Relaxed surfaces of Ga2TeSe2 (Cc)

Miller indices refer to the conventional cell with roughly a = 6.9 Å, b = 11.9 Å, c = 6.9 Å, beta = 109.2°. A slab's termination, or an adsorbate's site, needn't be the most stable one. Unless it was free, the lattice is the bulk crystal's, which may come from another functional.

A (010) slab (12 Ga, 12 Se and 6 Te atoms), relaxed in r2SCAN+rVV10:
30
Lattice="6.7433 0 0 2.2296 6.524 0 0 0 30.4075" pbc="T T F"
Se 3.503 2.425 7.066
Te 7.662 5.768 7.089
Ga 1.5 3.389 7.685
Ga 4.416 3.21 9.121
Se 4.514 5.731 9.114
Ga 8.931 6.486 9.209
Se 6.76 2.427 9.319
Ga 3.313 0.091 11.163
Se 7.805 5.607 11.215
Te 3.212 2.62 11.29
Se 4.455 5.613 13.132
Ga 6.709 0.069 13.177
Te 6.525 2.599 13.161
Se 3.403 2.478 15.175
Se 7.889 5.74 15.233
Ga 5.555 6.507 15.15
Ga 7.812 3.245 15.257
Ga 4.452 3.331 17.23
Te 4.269 5.861 17.246
Se 6.712 2.351 17.275
Te 7.699 5.882 19.118
Se 3.318 2.345 19.192
Ga 7.799 3.353 19.245
Se 4.504 5.689 21.089
Ga 4.444 3.224 21.199
Se 6.771 2.469 21.294
Ga 8.903 6.472 21.287
Ga 3.757 0.127 22.722
Te 3.175 2.506 23.319
Se 7.99 5.687 23.342

A (110) slab (12 Ga, 12 Se and 6 Te atoms), relaxed in r2SCAN+rVV10 with the first 12 atoms held:
30
Lattice="6.7433 0 0 1.1148 6.8474 0 0 0 30.6161" pbc="T T F"
Se 6.81 3.87 12.014
Te 3.189 5.688 12.866
Te 5.446 0.524 13.778
Ga 6.732 2.677 14.201
Se 2.324 2.231 14.836
Ga 3.38 4.443 15.066
Se 5.637 4.014 15.957
Ga 6.751 6.209 16.023
Se 2.266 5.696 16.869
Ga 2.245 1.05 17.029
Se 4.58 0.762 17.75
Te 0.959 2.58 18.602
Te 6.068 0.606 6.99
Te 0.875 3.594 8.024
Ga 1.868 5.899 8.648
Se 4.372 5.449 9.029
Ga 4.715 0.602 9.208
Ga 1.1 2.412 10.251
Se 6.718 0.269 10.639
Se 3.471 2.001 10.878
Ga 4.472 4.215 11.177
Te 4.359 4.215 19.448
Ga 5.493 6.439 19.888
Se 1.147 6.09 20.532
Ga 1.244 1.379 20.815
Ga 4.532 3.167 21.739
Se 3.465 0.907 21.753
Ga 1.541 4.516 22.239
Se 6.818 2.657 22.636
Se 3.446 4.364 23.525

A (100) slab (16 Ga, 16 Se and 8 Te atoms), relaxed in r2SCAN+rVV10 with the first 12 atoms held:
40
Lattice="6.7433 0 0 0 12.0409 0 0 0 27.5613" pbc="T T F"
Ga 5.636 1.004 12.919
Ga 2.265 11.037 12.919
Ga 2.245 2.968 13
Ga 5.617 9.073 13
Te 0.959 5.063 13.654
Te 4.331 6.978 13.654
Se 4.58 3.059 13.771
Se 1.209 8.982 13.771
Se 1.151 0.957 13.907
Se 4.523 11.084 13.907
Ga 1.15 5.016 16.181
Ga 4.522 7.025 16.181
Te 0.871 4.731 7.836
Te 4.243 7.31 7.836
Ga 2.974 5.28 9.513
Ga 6.346 6.761 9.513
Ga 6.668 3.33 9.914
Ga 3.296 8.711 9.914
Te 5.449 1.075 10.351
Te 2.077 10.966 10.351
Se 2.238 3.004 10.629
Se 5.61 9.037 10.629
Se 5.184 5.07 10.827
Se 1.813 6.971 10.827
Ga 4.339 3.053 16.201
Ga 0.967 8.988 16.201
Te 3.157 0.912 16.932
Te 6.529 11.129 16.932
Se 6.712 3.001 16.976
Se 3.34 9.04 16.976
Se 3.38 5.071 17.245
Se 0.008 6.97 17.245
Ga 0.354 2.437 19.227
Ga 3.726 9.604 19.227
Ga 3.377 1.114 19.444
Ga 0.005 10.927 19.444
Se 5.652 0.98 20.456
Se 2.236 2.94 20.481
Se 5.608 9.101 20.481
Se 2.28 11.061 20.456

A (13-3) slab (24 Ga, 24 Se and 12 Te atoms), relaxed in r2SCAN+rVV10 with the first 20 atoms held:
60
Lattice="11.9664 0 0 4.0239 11.2859 0 0 0 24.3294" pbc="T T F"
Ga 1.657 3.453 11.134
Se 11.518 4.729 11.15
Se 7.658 4.783 11.1
Ga 5.663 9.098 11.133
Ga 13.548 9.088 11.13
Se 11.489 10.438 11.104
Se 15.604 10.495 11.052
Ga 5.595 3.385 11.171
Te 3.647 5.018 11.271
Te 7.7 10.595 11.316
Se 9.646 7.634 13.013
Ga 11.603 0.524 13.132
Ga 7.666 0.592 13.095
Se 1.7 1.922 13.061
Se 5.56 1.868 13.111
Ga 7.59 6.227 13.091
Ga 11.671 6.236 13.094
Se 5.53 7.577 13.065
Te 9.655 2.157 13.232
Te 13.708 7.734 13.277
Te 15.528 10.201 6.356
Te 3.595 5.006 6.514
Se 7.48 10.721 7.071
Se 7.474 4.859 7.218
Se 11.58 4.965 7.248
Se 11.421 10.451 7.178
Ga 1.829 3.878 7.627
Ga 13.456 9.428 7.568
Ga 5.618 9.459 7.628
Ga 9.475 3.861 7.825
Se 5.599 2.097 9.042
Ga 3.611 0.623 9.136
Ga 7.548 0.614 9.082
Ga 7.605 6.292 9.113
Te 9.828 1.806 9.176
Se 1.52 2.026 9.154
Se 5.435 7.607 9.163
Se 13.692 7.625 9.177
Te 9.537 7.951 9.247
Ga 11.505 6.363 9.255
Se 3.663 4.698 14.895
Se 11.576 4.744 15.026
Se 11.73 10.307 14.972
Se 15.564 10.26 14.994
Ga 1.635 3.329 15.064
Ga 5.795 3.337 15.086
Ga 5.782 8.93 15.131
Ga 9.606 8.88 15.145
Te 7.749 4.931 15.286
Te 7.7 10.552 15.442
Ga 7.589 0.805 16.559
Ga 11.373 0.794 16.557
Ga 3.694 6.232 16.717
Ga 11.828 6.42 16.722
Se 5.659 1.986 17.048
Se 5.462 7.651 17.114
Se 9.977 7.7 17.18
Te 1.479 2.056 17.279
Se 9.484 1.308 17.809
Te 13.744 6.612 18.32
